Relaxed structures from a DFT study of cyclo[CCHCHCHCHCH] adsorbed on Si-terminated C54-TiSi2(111)

They can include metastable forms and reference structures, such as a clean host or a free molecule. Learned potentials proposed many of the starting structures, and made any amorphous part.

A slab (C6H5Si48Ti24), relaxed in rev-vdW-DF2 with the first 30 atoms held:
83
Lattice="11.8869 0 0 -3.2621 11.4608 0 0 0 25" pbc="T T F"
Si 0.07 2.651 6
Si 6.014 2.651 6
Si 2.945 6.471 6
Si 8.889 6.471 6
Si -0.123 10.292 6
Si 5.82 10.292 6
Si 3.042 1.896 6.934
Si 8.986 1.896 6.934
Si -0.026 5.716 6.934
Si 5.917 5.716 6.934
Si 2.849 9.536 6.934
Si 8.792 9.536 6.934
Ti 5.072 0.384 7.256
Ti 11.016 0.384 7.256
Ti 2.004 4.204 7.256
Ti 7.947 4.204 7.256
Ti -1.065 8.024 7.256
Ti 4.879 8.024 7.256
Ti -0.968 3.448 8.19
Ti 4.975 3.448 8.19
Ti 1.907 7.269 8.19
Ti 7.85 7.269 8.19
Ti -1.162 11.089 8.19
Ti 4.782 11.089 8.19
Si 1.062 1.936 8.512
Si 7.005 1.936 8.512
Si 3.937 5.757 8.512
Si 9.88 5.757 8.512
Si 0.868 9.577 8.512
Si 6.812 9.577 8.512
Si 3.8 8.84 9.449
Si 3.999 1.208 9.459
Si 9.933 1.211 9.454
Si 0.93 5.019 9.459
Si 6.872 5.029 9.459
Si -2.134 8.856 9.458
Si 2.924 3.449 9.732
Si 8.867 3.455 9.727
Si -0.144 7.266 9.732
Si 5.792 7.274 9.725
Si 2.731 11.084 9.721
Si 8.652 11.096 9.73
Si -0.058 2.68 10.546
Si 5.887 2.701 10.539
Si 8.776 6.515 10.545
Si -0.215 10.349 10.544
Si 2.815 6.508 10.552
Si 5.712 10.371 10.598
Ti 1.991 1.177 11.124
Ti 7.92 1.194 11.086
Ti -1.073 4.998 11.121
Ti 4.865 4.996 11.127
Ti 1.815 8.823 11.125
Ti 7.739 8.824 11.12
Ti 4.963 0.429 11.901
Ti 1.869 4.259 11.898
Ti 7.814 4.261 11.895
Ti -1.19 8.075 11.898
Ti 4.743 8.054 11.903
Ti 10.874 0.419 11.952
Si 9.767 2.743 12.239
Si 6.705 6.542 12.234
Si -2.276 10.378 12.162
Si 3.733 10.4 12.227
Si 3.819 2.732 12.26
Si 0.765 6.564 12.261
Si 0.216 2.623 12.906
Si 6.155 2.613 12.896
Si 3.101 6.411 12.921
Si 9.038 6.422 12.911
Si 0.043 10.216 12.909
Si 6.063 9.96 12.985
C 6.736 11.135 14.312
H 8.216 0.91 14.423
H 8.613 10.065 14.58
C 9.225 0.752 14.813
C 8.03 10.945 14.858
C -0.087 0.36 15.826
C 9.725 1.602 15.792
H 0.918 0.2 16.221
H 9.108 2.427 16.156
C 11.024 1.421 16.284
H -0.464 2.105 17.035

A slab (C6H5Si48Ti24), relaxed in rev-vdW-DF2 with the first 30 atoms held:
83
Lattice="11.8869 0 0 -3.2621 11.4608 0 0 0 25" pbc="T T F"
Si 0.07 2.651 6
Si 6.014 2.651 6
Si 2.945 6.471 6
Si 8.889 6.471 6
Si -0.123 10.292 6
Si 5.82 10.292 6
Si 3.042 1.896 6.934
Si 8.986 1.896 6.934
Si -0.026 5.716 6.934
Si 5.917 5.716 6.934
Si 2.849 9.536 6.934
Si 8.792 9.536 6.934
Ti 5.072 0.384 7.256
Ti 11.016 0.384 7.256
Ti 2.004 4.204 7.256
Ti 7.947 4.204 7.256
Ti -1.065 8.024 7.256
Ti 4.879 8.024 7.256
Ti -0.968 3.448 8.19
Ti 4.975 3.448 8.19
Ti 1.907 7.269 8.19
Ti 7.85 7.269 8.19
Ti -1.162 11.089 8.19
Ti 4.782 11.089 8.19
Si 1.062 1.936 8.512
Si 7.005 1.936 8.512
Si 3.937 5.757 8.512
Si 9.88 5.757 8.512
Si 0.868 9.577 8.512
Si 6.812 9.577 8.512
Si 6.858 5.045 9.447
Si 3.99 1.212 9.457
Si 9.938 1.212 9.472
Si 0.921 5.031 9.461
Si -2.14 8.848 9.459
Si 3.799 8.856 9.456
Si 2.924 3.462 9.733
Si -0.148 7.274 9.738
Si 5.791 7.281 9.736
Si 2.72 11.093 9.73
Si 8.669 11.089 9.731
Si 8.835 3.463 9.755
Si -0.027 2.7 10.482
Si 5.901 2.711 10.515
Si 2.829 6.524 10.538
Si 8.762 6.506 10.521
Si -0.246 10.34 10.541
Si 5.696 10.344 10.54
Ti 1.984 1.181 11.128
Ti 7.936 1.195 11.124
Ti 4.868 5.002 11.127
Ti 1.798 8.828 11.124
Ti 7.737 8.816 11.127
Ti -1.081 4.977 11.169
Ti 4.917 0.454 11.893
Ti 10.873 0.452 11.891
Ti 1.862 4.297 11.881
Ti 7.782 4.277 11.948
Ti -1.2 8.103 11.892
Ti 4.718 8.102 11.895
Si -2.337 10.385 12.247
Si 3.765 2.751 12.267
Si 0.722 6.576 12.272
Si 6.652 6.581 12.276
Si 3.611 10.408 12.261
Si 9.66 2.677 12.601
Si 0.17 2.64 12.809
Si 6.073 2.635 12.867
Si 3.065 6.446 12.899
Si 8.981 6.499 12.864
Si 0.001 10.26 12.904
Si 5.952 10.257 12.896
C 9.125 3.073 14.41
H 7.898 1.289 14.565
H 10.338 4.854 14.659
C 8.283 2.169 15.09
C 9.643 4.159 15.14
C 7.961 2.35 16.433
C 9.317 4.348 16.484
H 7.31 1.632 16.936
H 9.73 5.2 17.026
C 8.469 3.448 17.131
H 8.21 3.598 18.181

A slab (C6H5Si48Ti24), relaxed in rev-vdW-DF2 with the first 30 atoms held:
83
Lattice="11.8869 0 0 -3.2621 11.4608 0 0 0 25" pbc="T T F"
Si 0.07 2.651 6
Si 6.014 2.651 6
Si 2.945 6.471 6
Si 8.889 6.471 6
Si -0.123 10.292 6
Si 5.82 10.292 6
Si 3.042 1.896 6.934
Si 8.986 1.896 6.934
Si -0.026 5.716 6.934
Si 5.917 5.716 6.934
Si 2.849 9.536 6.934
Si 8.792 9.536 6.934
Ti 5.072 0.384 7.256
Ti 11.016 0.384 7.256
Ti 2.004 4.204 7.256
Ti 7.947 4.204 7.256
Ti -1.065 8.024 7.256
Ti 4.879 8.024 7.256
Ti -0.968 3.448 8.19
Ti 4.975 3.448 8.19
Ti 1.907 7.269 8.19
Ti 7.85 7.269 8.19
Ti -1.162 11.089 8.19
Ti 4.782 11.089 8.19
Si 1.062 1.936 8.512
Si 7.005 1.936 8.512
Si 3.937 5.757 8.512
Si 9.88 5.757 8.512
Si 0.868 9.577 8.512
Si 6.812 9.577 8.512
Si 4.002 1.212 9.462
Si 9.941 1.21 9.451
Si 0.92 5.025 9.455
Si 6.876 5.03 9.46
Si 3.808 8.847 9.463
Si -2.136 8.853 9.459
Si 2.918 3.451 9.738
Si 8.87 3.453 9.721
Si -0.146 7.274 9.734
Si 5.8 7.271 9.738
Si 2.731 11.091 9.735
Si 8.673 11.094 9.729
Si 5.905 2.699 10.541
Si 2.824 6.517 10.541
Si 8.776 6.526 10.542
Si -0.241 10.349 10.546
Si 5.704 10.343 10.543
Si -0.071 2.707 10.587
Ti 1.989 1.198 11.145
Ti 7.954 1.195 11.132
Ti -1.074 5.009 11.105
Ti 4.877 4.999 11.13
Ti 1.8 8.824 11.129
Ti 7.747 8.822 11.136
Ti 4.937 0.445 11.899
Ti 10.873 0.435 11.885
Ti 1.821 4.225 11.91
Ti 7.844 4.242 11.904
Ti -1.202 8.092 11.904
Ti 4.738 8.074 11.908
Si 3.82 2.748 12.26
Si 9.921 2.763 12.267
Si 6.704 6.549 12.252
Si 0.746 6.559 12.261
Si -2.311 10.394 12.251
Si 3.63 10.39 12.261
Si 6.156 2.606 12.901
Si 3.076 6.392 12.898
Si 9.039 6.415 12.902
Si 0.019 10.245 12.909
Si 5.963 10.231 12.905
Si 0.329 2.429 13.126
H 2.601 1.91 15.026
C 0.434 2.022 14.97
H 10.171 2.04 15.261
C 1.674 1.808 15.599
C 11.147 1.885 15.732
C 1.735 1.455 16.946
C 11.21 1.544 17.082
H 2.704 1.283 17.419
C 0.56 1.323 17.69
H 10.289 1.441 17.66
H 0.609 1.049 18.745

A slab (C6H5Si48Ti24), relaxed in rev-vdW-DF2 with the first 30 atoms held:
83
Lattice="11.8869 0 0 -3.2621 11.4608 0 0 0 25" pbc="T T F"
Si 0.07 2.651 6
Si 6.014 2.651 6
Si 2.945 6.471 6
Si 8.889 6.471 6
Si -0.123 10.292 6
Si 5.82 10.292 6
Si 3.042 1.896 6.934
Si 8.986 1.896 6.934
Si -0.026 5.716 6.934
Si 5.917 5.716 6.934
Si 2.849 9.536 6.934
Si 8.792 9.536 6.934
Ti 5.072 0.384 7.256
Ti 11.016 0.384 7.256
Ti 2.004 4.204 7.256
Ti 7.947 4.204 7.256
Ti -1.065 8.024 7.256
Ti 4.879 8.024 7.256
Ti -0.968 3.448 8.19
Ti 4.975 3.448 8.19
Ti 1.907 7.269 8.19
Ti 7.85 7.269 8.19
Ti -1.162 11.089 8.19
Ti 4.782 11.089 8.19
Si 1.062 1.936 8.512
Si 7.005 1.936 8.512
Si 3.937 5.757 8.512
Si 9.88 5.757 8.512
Si 0.868 9.577 8.512
Si 6.812 9.577 8.512
Si 3.789 8.865 9.447
Si 3.993 1.216 9.456
Si 9.941 1.208 9.459
Si 0.922 5.032 9.457
Si 6.87 5.033 9.472
Si -2.147 8.852 9.46
Si 8.863 3.449 9.731
Si 2.914 3.453 9.73
Si -0.145 7.283 9.733
Si 2.722 11.102 9.737
Si 8.671 11.095 9.737
Si 5.767 7.284 9.756
Si -0.052 2.7 10.541
Si 5.89 2.703 10.54
Si 2.833 6.532 10.514
Si 8.791 6.521 10.482
Si -0.239 10.345 10.538
Si 5.694 10.326 10.52
Ti 1.992 1.188 11.124
Ti 7.93 1.176 11.127
Ti -1.085 5.002 11.128
Ti 4.868 5.016 11.125
Ti 1.799 8.822 11.128
Ti 7.738 8.799 11.166
Ti 4.911 0.462 11.895
Ti 10.881 0.463 11.891
Ti 1.847 4.275 11.892
Ti 7.805 4.272 11.892
Ti -1.207 8.118 11.88
Ti 4.715 8.098 11.951
Si 9.743 2.745 12.247
Si 3.804 2.769 12.262
Si 0.695 6.572 12.267
Si -2.347 10.397 12.272
Si 3.582 10.401 12.276
Si 6.595 6.499 12.594
Si 8.991 6.458 12.81
Si 0.194 2.62 12.904
Si 6.144 2.619 12.897
Si 3.003 6.457 12.865
Si -0.004 10.267 12.899
Si 5.908 10.326 12.863
C 6.058 6.929 14.395
H 4.808 5.164 14.583
H 7.301 8.694 14.615
C 5.201 6.052 15.09
C 6.59 8.022 15.105
C 4.875 6.267 16.428
C 6.261 8.245 16.443
H 4.21 5.57 16.942
H 6.685 9.102 16.969
C 5.395 7.373 17.104
H 5.132 7.549 18.148
